Relaxed structures from a DFT study of interstitial H near the interface of amorphous HfO2 on amorphous SiO2

They can include metastable forms and reference structures, such as a clean host or a free molecule. Learned potentials proposed many of the starting structures, and made any amorphous part.

A periodic cell (HHf80O300Si70, charge +1), relaxed in HSE06:
451
Lattice="11 11 0 -11 11 0 0 0 24.3671" pbc="T T T"
O -4.017 14.724 0.044
O 7.032 14.695 0.08
Hf -2.966 18.362 0.147
Hf -2.943 7.363 0.162
Hf -7.666 10.782 0.217
Hf 3.323 10.8 0.214
Si -3.088 13.417 0.215
Si 7.981 13.377 0.19
O 0.627 8.899 0.4
O 1.205 14.259 0.528
O 1.196 3.276 0.561
O 0.827 19.758 0.594
Hf -6.659 7.621 0.898
Hf 4.303 7.635 0.887
O -4.053 12.303 0.932
O 7.007 12.268 0.931
O -1.709 2.811 1.084
O 1.593 11.334 1.141
O -1.735 13.825 1.05
Hf -0.427 15.635 1.137
Hf -0.406 4.626 1.156
O -4.741 8.038 1.21
O 6.216 8.006 1.204
O -9.333 11.272 1.277
O -1.975 8.734 1.424
O -1.987 19.715 1.405
Hf -0.166 21.434 1.401
O -2.271 5.855 1.521
Hf -3.772 10.082 1.485
Hf 7.258 10.091 1.482
Hf -0.172 10.431 1.476
O -2.282 16.831 1.499
O -7.511 9.31 1.855
O 3.396 9.309 1.878
O -2.018 11.197 1.851
O -7.011 11.916 1.871
O 3.962 11.899 1.862
O 8.996 11.145 1.975
Hf -8.774 13.111 2.065
Hf 2.217 13.113 2.061
O 0.659 5.872 2.289
O 0.652 16.848 2.277
O 3.447 6.723 2.472
O -6.85 14.402 2.536
O 4.126 14.387 2.522
O 3.443 17.721 2.462
Hf -5.37 12.972 2.712
Hf 5.635 12.968 2.696
O 0.141 1.357 2.881
O -5.175 10.804 2.933
O 5.826 10.807 2.926
O 0.11 12.285 2.867
O 0.219 9.133 2.965
O -3.637 14.028 2.963
O 7.358 14.014 2.985
O 0.186 20.131 3
Hf -1.77 1.877 3.103
Hf -1.781 12.891 3.094
O -1.186 4.122 3.224
Hf -3.098 4.963 3.236
O -1.192 15.104 3.212
Hf -3.094 15.978 3.244
Hf 1.616 18.626 3.208
Hf 1.665 7.612 3.273
O 7.519 9.131 3.296
O -3.458 9.151 3.306
O 1.477 3.44 3.406
Hf -1.682 8.261 3.414
O 1.44 14.4 3.397
Hf -1.676 19.293 3.412
Hf -7.289 10.465 3.493
Hf 3.734 10.467 3.509
O -5.013 5.518 3.634
Hf 4.029 5.106 3.691
Hf 4.022 16.113 3.677
O -5.009 16.513 3.658
O -8.466 12.022 3.912
O 2.497 11.983 3.882
Hf 0.388 4.979 4.325
O -2.656 6.675 4.34
O -2.8 11.579 4.324
Hf 0.385 15.971 4.319
O -2.643 17.676 4.345
O -0.073 7.108 4.402
O -8.254 8.761 4.435
O 8.175 11.588 4.363
O -0.082 18.094 4.384
O 2.764 8.771 4.478
O 2.199 5.981 4.587
O -5.649 12.693 4.641
O 5.298 12.693 4.612
O 2.192 16.964 4.565
Hf -4.345 10.107 4.848
Hf 6.68 10.089 4.856
Hf 1.12 1.97 5.002
Hf 1.12 12.954 5.013
O -1 2.319 5.159
O -6.333 10.175 5.207
O 4.695 10.17 5.22
O -0.992 13.313 5.151
O 3.887 3.897 5.323
O -1.701 9.086 5.298
O 3.885 14.897 5.314
O -1.729 20.092 5.308
O -3.342 4.439 5.436
O -4.858 8.181 5.445
O -3.329 15.431 5.442
O 6.157 8.168 5.474
O 4.482 6.297 5.58
O 4.481 17.297 5.564
Hf -4.45 6.236 5.713
O -10.714 11.163 5.702
O 0.292 11.154 5.711
Hf -4.449 17.221 5.734
O 1.282 3.882 5.813
O 1.282 14.87 5.804
O -0.815 5.3 6.013
O -0.808 16.292 6.009
Hf -6.889 8.375 6.126
Hf -1.795 11.33 6.066
Hf 9.201 11.341 6.081
Hf -1.157 7.3 6.219
Hf 4.132 8.375 6.151
Hf -1.164 18.294 6.202
Hf -6.551 13.211 6.35
Hf 4.451 13.219 6.352
Hf -1.9 3.616 6.576
Hf 2.76 5.154 6.595
O 2.431 12.648 6.614
O -8.574 12.652 6.616
Hf -1.888 14.612 6.585
Hf 2.753 16.153 6.578
O -3.697 10.663 6.672
O 7.302 10.657 6.694
O -2.937 6.804 7.064
O 0.47 8.036 7.127
O -2.614 12.83 7.135
O 8.38 12.838 7.147
O -2.925 17.789 7.071
O 0.46 19.038 7.12
O -8.229 9.712 7.341
Hf 0.819 10.074 7.274
Hf 0.819 21.077 7.252
O 2.772 9.711 7.362
O 3.148 18.019 7.434
O 3.17 7.017 7.462
O -6.106 11.565 7.526
O 4.886 11.573 7.536
O -5.077 13.89 7.587
O 5.925 13.894 7.589
O -1.204 10.328 7.767
O 9.802 10.322 7.769
O 3.433 3.69 7.934
O -5.924 8.743 7.883
O 5.084 8.755 7.903
O 3.434 14.688 7.928
O 0.009 3.06 7.998
O 1.263 5.515 8.028
O 0.017 14.058 8.004
O 1.263 16.504 8.023
O -5.153 5.779 8.06
O -5.142 16.777 8.055
Hf -4.229 11.989 8.224
Hf 6.769 11.983 8.229
Hf 1.828 2.25 8.506
O -2.186 4.269 8.468
Hf 1.836 13.254 8.512
O -2.184 15.256 8.483
O -10.114 11.47 8.699
O 0.881 11.483 8.708
Hf 1.685 7.417 8.797
Hf 1.675 18.41 8.783
Hf -6.969 10.337 8.935
Hf -3.198 6.045 8.952
Hf 4.033 10.339 8.952
Hf -3.191 17.043 8.962
Hf -0.17 4.64 9.233
Hf -5.875 15.01 9.238
Hf 5.124 15.012 9.239
Hf -0.163 15.634 9.245
O -1.201 6.504 9.264
Hf -6.09 7.37 9.329
Hf 4.91 7.369 9.338
O -1.19 17.496 9.258
O -7.666 12.274 9.491
O 3.33 12.273 9.509
O -7.807 8.48 9.65
O 0.434 8.953 9.562
O -4.896 10.45 9.574
O 6.099 10.455 9.588
O -2.565 12.139 9.635
O 8.433 12.127 9.642
O 0.432 19.938 9.576
O 3.197 8.484 9.668
Hf -0.916 10.834 9.743
Hf 10.091 10.814 9.741
O -4.063 7.606 9.804
O 6.939 7.608 9.799
O 3.826 5.778 9.926
O 3.82 16.778 9.923
O -5.023 13.212 10.035
O 5.972 13.212 10.042
O -4.115 4.63 10.179
O -4.118 15.634 10.184
O 1.391 3.547 10.266
O 1.397 14.54 10.285
O 1.089 6.286 10.498
O 1.089 17.265 10.485
O -1.934 9.284 10.643
Hf -3.017 13.921 10.578
Hf 7.976 13.909 10.581
O 9.074 9.271 10.658
O -1.161 3.708 10.878
Hf -0.58 7.697 10.892
O -1.148 14.703 10.895
Hf -0.581 18.674 10.894
Hf -3.945 9.36 10.988
Hf 7.061 9.355 10.99
O -7.007 14.634 11
O 3.996 14.638 11.009
O -0.174 0.921 11.145
O -7.1 10.581 11.241
O -0.185 11.922 11.165
O -5.874 8.335 11.279
O 5.13 8.335 11.284
O 3.897 10.58 11.266
Hf -6.816 12.664 11.384
Hf 4.192 12.665 11.396
Hf 2.612 16.076 11.448
Hf 2.61 5.07 11.453
Hf 0.273 2.636 11.887
O -2.008 6.665 11.905
Hf 0.286 13.629 11.916
O -2.034 17.624 11.861
Si -6.822 9.305 12.19
Si 4.189 9.301 12.207
O -3.657 10.892 12.161
O 7.35 10.885 12.161
O -8.634 12.89 12.338
O 2.376 12.893 12.361
O -3.149 13.438 12.434
O 7.853 13.429 12.438
O 0.36 7.952 12.573
O 0.366 18.825 12.582
O 1.051 4.369 12.95
O -5.57 12.564 12.885
O 5.439 12.555 12.896
O 3.502 5.891 13.017
O -3.735 8.217 12.977
O 7.273 8.192 12.955
O -8.091 8.714 12.986
O 2.945 8.697 13.036
Si -4.008 12.194 13.037
Si 7.001 12.18 13.044
O 1.015 15.36 13.01
O 3.502 16.923 12.998
Si -2.588 7.079 13.328
Si -2.61 18.019 13.292
O -5.79 9.74 13.395
O 5.231 9.729 13.406
O 0.318 1.966 13.774
Si -9.174 12.434 13.833
O 0.337 12.935 13.803
O -9.123 10.856 13.946
Si 1.853 12.427 13.861
O 1.957 10.854 13.995
Si 0.069 7.64 14.118
Si -4.827 8.689 14.144
Si 6.187 8.654 14.13
O -3.299 16.817 14.111
Si 0.052 18.578 14.134
O -1.333 4.184 14.233
O -3.264 5.886 14.17
O -1.532 7.829 14.307
Si -8.743 9.366 14.336
O -1.554 18.751 14.282
Si 0.261 4.587 14.401
Si 4.346 6.033 14.38
O -5.632 7.334 14.431
O 5.388 7.293 14.386
Si 2.313 9.359 14.389
O -1.348 15.17 14.387
Si 4.335 17.065 14.368
Si 0.253 15.562 14.481
O 0.441 6.168 14.617
O -3.582 11.937 14.573
O 7.439 11.909 14.573
O -5.94 15.593 14.628
O 5.093 15.645 14.585
O 0.436 17.141 14.721
O -8.207 13.117 14.905
O 2.819 13.123 14.928
O 0.942 19.655 14.925
O 0.987 8.655 14.959
Si -2.564 4.776 15.127
Si -2.63 15.793 15.183
O -3.931 9.411 15.282
O 7.074 9.363 15.276
O -7.65 9.359 15.514
O 3.391 9.342 15.59
O -3.751 3.835 15.728
Si 7.636 10.842 15.744
Si -3.282 10.868 15.718
O 3.471 17.296 15.737
O 0.722 3.917 15.794
O 3.541 6.326 15.774
O -3.791 14.811 15.776
O 0.737 14.886 15.869
Si 5.636 14.943 15.944
Si -5.41 14.88 15.991
O -1.709 10.949 16.142
O 4.997 13.486 16.243
O 9.164 10.913 16.296
O -6.072 13.425 16.289
O -1.819 5.43 16.399
Si -7.63 12.992 16.405
Si 3.466 13.008 16.398
O -2.026 16.609 16.44
O 0.259 1.481 16.827
O 0.395 12.417 16.859
Si -7.623 9.959 17.005
O 6.73 11.244 17.01
O -7.955 11.523 16.965
O 3.255 11.535 16.988
Si 0.871 2.981 17.097
Si 3.383 9.947 17.082
O -4.005 11.273 17.096
Si 0.967 13.933 17.147
Si 4.311 6.224 17.204
O -5.953 15.771 17.248
O 5.089 15.845 17.194
Si 4.177 17.195 17.198
O 2.47 2.939 17.364
O 5.563 7.236 17.385
Si -0.937 11.648 17.39
O 2.568 13.93 17.383
O -5.764 7.377 17.509
O -6.142 9.895 17.535
Si 9.985 11.693 17.461
O 4.77 9.676 17.804
Si -2.092 5.727 17.953
O -8.551 9.068 17.969
O 2.323 9.158 18.011
Si -2.009 16.746 18.038
O -3.442 6.534 18.079
Si 6.16 10.333 18.192
Si -4.782 10.367 18.155
O -1.77 12.783 18.224
O 9.117 12.839 18.238
O 3.054 17.441 18.341
O 0.129 3.506 18.447
O 3.25 6.621 18.354
O -0.88 6.603 18.526
O 7.087 9.052 18.534
O -0.639 10.511 18.511
O 0.255 14.405 18.532
O -0.674 17.517 18.504
Si -4.571 7.506 18.586
Si 6.526 7.536 18.647
O -3.99 9.016 18.564
O 10.399 10.641 18.623
O -3.231 17.573 18.602
O -2.183 15.303 18.725
O -2.31 4.368 18.785
Si 2.644 18.865 19.039
Si -1.334 3.129 19.06
Si 2.602 7.941 19.056
Si -1.241 14.064 19.068
O -5.031 11.243 19.471
O 5.981 11.252 19.485
O 1.223 7.512 19.697
O 1.272 18.652 19.8
Si -0.326 7.225 19.892
Si -0.266 18.245 19.883
Si -1.095 10.212 20.03
O -5.02 7.083 20.087
O 5.817 7.238 20.067
O -7.263 8.358 20.145
Si 9.907 10.215 20.109
O -1.095 19.606 20.189
O 3.547 8.467 20.279
O -1.056 8.626 20.274
O -2.561 10.771 20.396
O 8.425 10.76 20.438
O -1.343 2.873 20.673
Si -3.985 11.486 20.651
Si 7.016 11.496 20.68
O -1.334 13.827 20.691
O -3.808 13.072 20.803
O 7.193 13.081 20.82
O -0.062 10.998 21.027
O -0.536 6.17 21.107
Si -6.219 7.54 21.076
Si 4.648 7.612 21.106
O -0.493 17.197 21.105
O -0.099 21.887 21.203
Si -2.651 2.849 21.637
Si -2.66 13.832 21.624
O 3.883 6.304 21.671
O 3.964 17.288 21.681
O -3.187 4.322 22.011
O -4.642 10.938 22.004
O 6.316 10.934 22.013
O -3.193 15.296 22.002
O -5.562 8.477 22.245
O 5.34 8.489 22.303
Si 0.533 11.425 22.439
O 1.075 12.944 22.487
O 0.998 1.879 22.593
O 1.023 7.522 22.604
Si -10.567 11.343 22.647
O -5.817 15.271 22.617
Si -0.347 6.591 22.661
O 5.216 15.24 22.666
Si -0.335 17.605 22.665
O 1.028 18.534 22.657
O 2.583 4.132 22.78
Si 3.852 5.176 22.844
O 2.615 15.162 22.772
O 1.698 10.331 22.852
Si 3.906 16.172 22.862
Si -4.843 9.715 23.002
Si 6.12 9.718 23.016
O -9.261 10.302 22.968
O -1.584 7.466 23.145
O -2.49 13.017 23.073
O 8.535 13.052 23.054
Si -4.333 15.658 23.107
Si -4.299 4.635 23.153
O -1.582 18.462 23.153
Si 1.968 2.817 23.509
Si 1.532 8.746 23.484
H -1.379 11.776 23.482
Si 2.017 13.845 23.488
O -4.208 17.181 23.515
O -4.2 6.161 23.579
Si 1.597 19.706 23.57
O -0.23 5.362 23.714
O -0.585 11.222 23.653
O -0.234 16.351 23.696
O 7.489 9.334 23.787
O -3.47 9.359 23.787
O -7.804 8.638 23.851
O 3.103 8.686 23.872
O 10.467 11.055 23.877
O 3.137 12.818 24.047
O -7.9 12.82 24.105
O 3.922 5.97 24.243
O -5.712 10.267 24.272
O 5.259 10.263 24.296
O 3.956 16.949 24.265

A periodic cell (HHf80O300Si70, net moment 1 μB), relaxed in HSE06:
451
Lattice="11 11 0 -11 11 0 0 0 24.3671" pbc="T T T"
O 7.037 14.647 0.096
Hf -2.983 7.347 0.16
Si 7.998 13.334 0.198
Hf -3.019 18.312 0.177
Hf 3.241 10.741 0.291
Hf -7.608 10.801 0.253
O 0.813 8.599 0.483
O 1.188 14.296 0.541
O 1.242 3.3 0.577
O 0.873 19.839 0.671
Hf -6.679 7.583 0.919
Hf 4.297 7.571 0.901
O 7.028 12.211 0.928
O -1.688 2.76 1.088
Hf -0.419 4.599 1.148
O -1.564 13.821 1.104
Hf -0.363 15.688 1.15
O -4.776 8.05 1.222
O 6.196 7.989 1.218
Hf -0.203 10.196 1.232
O 1.483 11.285 1.301
O -1.945 8.736 1.381
O -9.238 11.354 1.352
O -2.053 19.62 1.449
O -2.284 5.817 1.488
Hf 7.276 10.049 1.512
Hf -3.735 10.13 1.493
O -2.283 16.769 1.489
Hf -0.079 21.542 1.507
O -7.464 9.326 1.861
O 3.362 9.257 1.879
O 3.917 11.844 1.909
O -6.891 11.938 1.871
O 9.009 11.098 2.007
O -1.801 11.166 2.046
Hf -8.591 13.211 2.054
Hf 2.249 13.191 2.101
O 0.637 5.843 2.288
O 0.609 16.992 2.283
O 4.265 14.308 2.443
O 3.433 6.674 2.48
O 3.402 17.721 2.483
O -6.801 14.393 2.565
Hf 5.669 12.89 2.697
O 0.213 9.076 2.942
O 5.781 10.739 2.916
Hf -5.295 12.913 2.865
O -3.566 14.001 2.932
O 0.1 1.242 2.985
O -5.195 10.747 3.005
O 7.361 13.974 2.962
O 0.175 20.169 3.044
Hf -1.79 1.858 3.133
O 0.317 12.842 3.102
Hf -1.727 12.895 3.123
O -1.209 4.095 3.213
Hf -3.152 4.939 3.188
Hf 1.629 7.584 3.234
O 1.942 14.897 3.198
Hf -3.058 15.964 3.235
Hf 1.607 18.669 3.232
O -3.423 9.172 3.285
O -1.138 15.157 3.253
O 1.455 3.416 3.371
Hf -1.666 8.271 3.419
O 7.516 9.144 3.355
Hf -1.678 19.312 3.441
Hf 3.662 10.448 3.521
Hf -7.27 10.461 3.517
O -5.072 5.442 3.602
Hf 3.844 15.973 3.597
O -4.986 16.5 3.64
Hf 4.044 5.107 3.716
O -8.383 12.085 3.908
O 2.546 12.059 3.962
Hf 0.363 4.948 4.313
O -2.686 6.65 4.284
Hf 0.432 16.025 4.298
O -2.659 17.682 4.342
O -0.095 7.073 4.406
O -2.828 11.59 4.372
O 8.136 11.587 4.375
O -0.099 18.118 4.416
O 2.726 8.734 4.473
O -8.252 8.807 4.451
O 2.183 5.943 4.589
O 5.364 12.635 4.643
O 2.172 17.067 4.663
O -5.57 12.672 4.765
Hf -4.333 10.075 4.866
Hf 6.615 10.126 4.866
Hf 1.111 1.927 4.967
Hf 1.072 12.88 5.084
O -1.022 2.301 5.166
O -6.326 10.17 5.247
O 4.624 10.164 5.231
O -1.045 13.26 5.231
O -1.73 9.052 5.315
O -7.128 14.867 5.327
O 3.911 14.891 5.326
O -3.365 4.399 5.404
O -4.867 8.158 5.422
O -3.329 15.425 5.435
O -1.716 20.09 5.355
O 6.121 8.184 5.465
Hf -4.5 6.194 5.61
O 4.495 6.271 5.563
O 4.462 17.295 5.585
O -10.719 11.145 5.717
O 1.291 14.821 5.696
Hf -4.433 17.242 5.68
O 1.26 3.836 5.794
O 0.266 11.114 5.755
O -0.832 5.259 6.011
O -0.79 16.283 6.021
Hf -6.886 8.361 6.13
Hf 4.101 8.351 6.141
Hf -1.839 11.343 6.112
Hf 9.189 11.306 6.079
Hf -1.192 7.254 6.215
Hf -1.158 18.283 6.228
Hf 4.448 13.188 6.34
Hf -6.583 13.203 6.4
Hf -1.944 3.595 6.561
Hf 2.723 5.12 6.577
O -8.601 12.623 6.63
Hf -1.896 14.612 6.583
Hf 2.778 16.162 6.574
O -3.719 10.65 6.71
O 7.281 10.638 6.703
O 2.445 12.617 6.658
O -2.982 6.732 7.023
O 0.434 7.986 7.135
O 8.368 12.809 7.15
O -2.946 17.774 7.064
O 0.472 19.025 7.125
O -2.654 12.843 7.182
Hf 0.771 10.016 7.328
Hf 0.806 21.066 7.277
O 3.126 6.99 7.416
O -8.248 9.679 7.372
O 2.733 9.68 7.381
O 4.878 11.545 7.541
O 3.197 17.995 7.489
O -6.131 11.558 7.559
O -5.102 13.891 7.621
O 5.912 13.867 7.593
O -1.246 10.304 7.798
O 9.787 10.319 7.782
O 3.416 3.669 7.94
O -5.926 8.745 7.886
O 5.056 8.718 7.905
O 3.421 14.679 7.933
O -0.001 3.034 8.023
O 1.254 5.47 8.034
O 0.028 14.062 7.969
O 1.266 16.506 8.001
O -5.19 5.742 8.098
O -5.17 16.773 8.103
Hf -4.256 11.98 8.246
Hf 6.758 11.969 8.23
Hf 1.812 2.235 8.512
O -2.208 4.23 8.478
Hf 1.836 13.228 8.522
O -2.188 15.25 8.49
O -10.129 11.463 8.725
O 0.842 11.471 8.725
Hf 1.685 7.375 8.787
Hf 1.685 18.408 8.779
Hf -3.225 6.015 8.923
Hf 4.015 10.317 8.948
Hf -6.988 10.317 8.957
Hf -3.205 17.032 8.954
Hf -0.192 4.611 9.242
O -1.219 6.481 9.235
Hf -5.888 15.013 9.247
Hf 5.107 15.001 9.237
Hf -0.162 15.635 9.218
O -1.202 17.496 9.247
Hf -6.102 7.35 9.312
Hf 4.913 7.357 9.362
O 0.434 8.924 9.538
O 3.324 12.247 9.514
O -7.683 12.254 9.515
O 0.434 19.947 9.548
O -4.918 10.439 9.594
O 6.086 10.432 9.587
O 8.423 12.124 9.647
O -7.811 8.468 9.675
O 3.19 8.453 9.674
Hf 10.073 10.83 9.745
O -2.577 12.126 9.654
O -4.07 7.588 9.782
O 6.943 7.593 9.823
Hf -0.951 10.825 9.761
O 3.789 5.773 9.92
O 3.811 16.766 9.929
O -5.032 13.205 10.055
O 5.963 13.193 10.052
O -4.125 4.615 10.188
O -4.121 15.629 10.197
O 1.383 3.526 10.29
O 1.396 14.532 10.25
O 1.067 6.255 10.491
O 1.079 17.278 10.483
O -1.938 9.249 10.641
O 9.062 9.275 10.634
Hf -3.017 13.923 10.57
Hf 7.973 13.912 10.58
O -1.157 3.683 10.898
Hf -0.587 7.667 10.868
O -1.143 14.691 10.871
Hf -0.569 18.701 10.872
Hf -3.955 9.328 10.976
Hf 7.058 9.357 10.989
O -7.01 14.629 11.011
O 3.99 14.619 11.01
O -0.19 0.898 11.181
O -0.193 11.887 11.186
O -5.878 8.317 11.285
O 5.133 8.327 11.31
O -7.113 10.565 11.273
O 3.898 10.568 11.27
Hf 2.592 5.052 11.446
Hf -6.804 12.653 11.382
Hf 4.218 12.651 11.389
Hf 2.61 16.062 11.438
Hf 0.28 2.606 11.916
O -2.002 6.607 11.871
Hf 0.291 13.611 11.874
O -1.982 17.676 11.908
O -3.638 10.874 12.125
Si -6.805 9.291 12.212
Si 4.188 9.3 12.222
O 7.341 10.893 12.154
O 2.381 12.877 12.331
O -8.62 12.886 12.351
O -3.146 13.43 12.423
O 7.854 13.436 12.443
O 0.366 19.047 12.544
O 0.352 7.906 12.558
O -3.724 8.171 12.937
O -5.556 12.534 12.885
O 5.443 12.555 12.915
O 1.039 15.386 12.881
O 1.03 4.344 12.989
O 3.503 5.905 12.984
O 7.283 8.245 12.981
O 2.936 8.698 13.042
Si -3.99 12.167 13.008
Si 7.008 12.185 13.049
O 3.492 16.898 13.004
O -8.028 8.698 13.084
Si -2.592 7.019 13.287
Si -2.566 18.113 13.32
O -5.744 9.724 13.396
O 5.218 9.748 13.426
O 0.352 1.907 13.803
Si 1.855 12.429 13.829
O 0.348 12.965 13.768
Si -9.116 12.452 13.865
O 1.91 10.853 13.977
O -3.29 5.825 14.11
Si 0.057 7.612 14.105
Si -4.801 8.638 14.116
O -8.925 10.892 14.063
O -3.265 16.916 14.137
Si 0.092 18.711 14.085
Si 6.184 8.686 14.153
O -1.323 15.219 14.208
O -1.343 4.16 14.31
Si 4.345 6.055 14.344
O -1.549 7.77 14.278
Si 0.268 15.644 14.32
O -1.512 18.871 14.296
Si 0.251 4.574 14.441
O -5.61 7.288 14.393
O 5.379 7.323 14.401
Si -8.623 9.38 14.443
Si 2.283 9.365 14.382
Si 4.329 17.042 14.368
O -3.531 11.887 14.529
O 0.464 17.22 14.531
O 0.438 6.156 14.646
O 7.479 11.906 14.57
O -5.893 15.637 14.575
O 5.046 15.606 14.618
O 0.955 8.652 14.938
O 2.84 13.109 14.89
O -8.18 13.234 14.904
O 1.015 19.696 14.96
Si -2.609 4.77 15.141
Si -2.556 15.819 15.095
O -3.898 9.335 15.256
O 7.064 9.391 15.312
O 3.353 9.365 15.589
O -3.786 3.817 15.746
O 3.491 6.299 15.717
O -7.548 9.335 15.655
Si -3.324 10.817 15.689
O -3.726 14.864 15.715
O 0.808 14.955 15.663
O 0.713 3.916 15.84
Si 7.68 10.861 15.76
O 3.506 17.341 15.75
Si -5.345 14.956 15.943
Si 5.602 14.933 15.987
O -1.783 10.884 16.21
O 9.215 10.915 16.306
O -6.027 13.52 16.28
O 4.937 13.49 16.328
O -1.801 16.552 16.32
O -1.947 5.533 16.397
Si 3.394 13.013 16.4
Si -7.577 13.067 16.389
O 0.297 12.511 16.724
O 0.316 1.472 16.876
O -4.216 11.247 16.947
O -7.863 11.576 16.906
O 6.817 11.314 17.039
O 3.059 11.553 16.981
Si 0.898 14.024 16.963
Si 0.906 2.983 17.138
Si -7.609 10.013 17.124
Si 3.334 9.978 17.079
Si 4.229 6.238 17.165
O -5.856 15.891 17.183
O 5.112 15.894 17.218
Si 4.252 17.281 17.195
O 2.475 13.978 17.323
O 2.511 2.968 17.385
O -5.63 7.431 17.446
O 5.289 7.43 17.428
Si -0.968 11.701 17.351
Si 10.02 11.697 17.487
O 4.753 9.894 17.755
Si -2.079 16.808 17.88
Si -2.068 5.775 17.977
O 2.368 9.083 18.015
O -8.635 9.159 18.032
O -6.262 9.961 17.957
O -1.866 12.851 18.089
O -3.372 17.686 18.054
O -1.854 1.855 18.239
Si 6.158 10.441 18.201
Si -4.793 10.485 18.221
O 0.082 14.628 18.218
O 3.121 6.476 18.316
O -3.324 6.668 18.316
O 3.147 17.57 18.341
O 0.163 3.503 18.488
O -0.75 6.543 18.48
Si 6.442 7.594 18.549
O -0.545 10.664 18.522
O -0.837 17.563 18.55
Si -4.541 7.617 18.633
O -3.981 9.139 18.617
O 7 9.11 18.568
O -2.41 15.386 18.562
O 10.417 10.66 18.669
O -2.29 4.381 18.751
Si -1.359 14.207 18.815
Si 2.632 7.853 19.047
Si -1.318 3.148 19.066
Si 2.6 18.928 19.07
O -4.77 11.543 19.419
O 5.982 11.347 19.5
O 1.209 18.592 19.738
O 1.273 7.513 19.779
Si -0.285 7.212 19.865
Si -0.334 18.26 19.906
O 5.957 7.121 20.022
Si -0.981 10.23 20.02
O -5.12 7.197 20.085
O -1.026 8.628 20.138
O 3.686 8.338 20.193
Si 9.907 10.25 20.155
O -1.115 19.64 20.237
O -7.399 8.393 20.268
O -2.426 10.8 20.424
O 8.425 10.81 20.441
O -1.259 14.058 20.415
O -1.345 2.905 20.68
Si -3.824 11.527 20.708
Si 7.015 11.537 20.705
O 7.189 13.121 20.853
O -0.578 6.173 21.079
Si 4.782 7.522 21.066
Si -6.31 7.551 21.124
O 0.069 10.893 21.065
O -3.585 13.043 21.142
O -0.515 17.226 21.141
O 10.887 10.903 21.271
Si -2.411 14.07 21.527
Si -2.64 2.872 21.659
O 4.031 6.227 21.671
O 3.936 17.233 21.679
O -4.637 10.772 21.855
O -3.207 15.433 21.869
O 6.326 10.939 22.021
O -3.184 4.336 22.052
O 5.455 8.443 22.235
O -5.651 8.429 22.336
O 1.022 1.905 22.608
Si -0.36 6.544 22.646
O 1.024 7.457 22.556
Si 0.478 11.295 22.562
O 1.061 12.812 22.592
Si -10.552 11.377 22.703
O -5.79 15.143 22.676
O 5.203 15.203 22.693
Si -0.371 17.677 22.692
O 0.953 18.661 22.681
O 2.611 4.127 22.754
O 2.609 15.074 22.767
Si 3.921 5.114 22.856
O -1.689 13.592 22.896
Si 3.875 16.12 22.87
Si -4.849 9.682 22.99
Si 6.099 9.718 23.016
O 1.733 10.234 22.962
O -9.233 10.354 23.015
O 8.56 13.044 23.055
Si -4.278 15.494 23.103
O -1.677 18.463 23.142
Si -4.317 4.603 23.189
O -1.584 7.416 23.168
Si 1.996 2.837 23.521
Si 1.621 8.603 23.48
Si 1.975 13.789 23.528
O -4.25 6.127 23.627
Si 1.599 19.768 23.624
O -0.234 5.301 23.682
O -0.614 10.936 23.687
O -0.193 16.447 23.732
O -4.212 16.949 23.732
O 3.192 8.557 23.824
O -3.496 9.262 23.758
O 7.446 9.332 23.83
H -2.273 11.331 23.822
O -7.8 8.654 23.883
O 10.516 11.112 23.961
O -7.86 12.862 24.139
O 5.16 10.262 24.229
O -5.644 10.385 24.242
O -3.03 11.818 24.238
O 3.071 12.797 24.195
O -3.845 14.345 24.203
O 3.947 5.898 24.259
Si -2.54 13.393 24.257
O 3.899 16.918 24.265
